Relaxed crystal structures

CsAgF6 (R-3m), relaxed in r2SCAN+rVV10:
{"group": "R-3m", "cell": {"a": 5.661, "c": 15.014}, "sites": [["Cs", "3a", 0, 0, 0], ["Ag", "3b", 0, 0, 0.5], ["F", "18h", 0.1579, 0.8421, 0.4278]]}

CsPaF6 (R-3), relaxed in r2SCAN+rVV10:
{"group": "R-3", "cell": {"a": 7.878, "c": 8.134}, "sites": [["Cs", "3a", 0, 0, 0], ["Pa", "3b", 0, 0, 0.5], ["F", "18f", 0.0401, 0.2292, 0.6573]]}
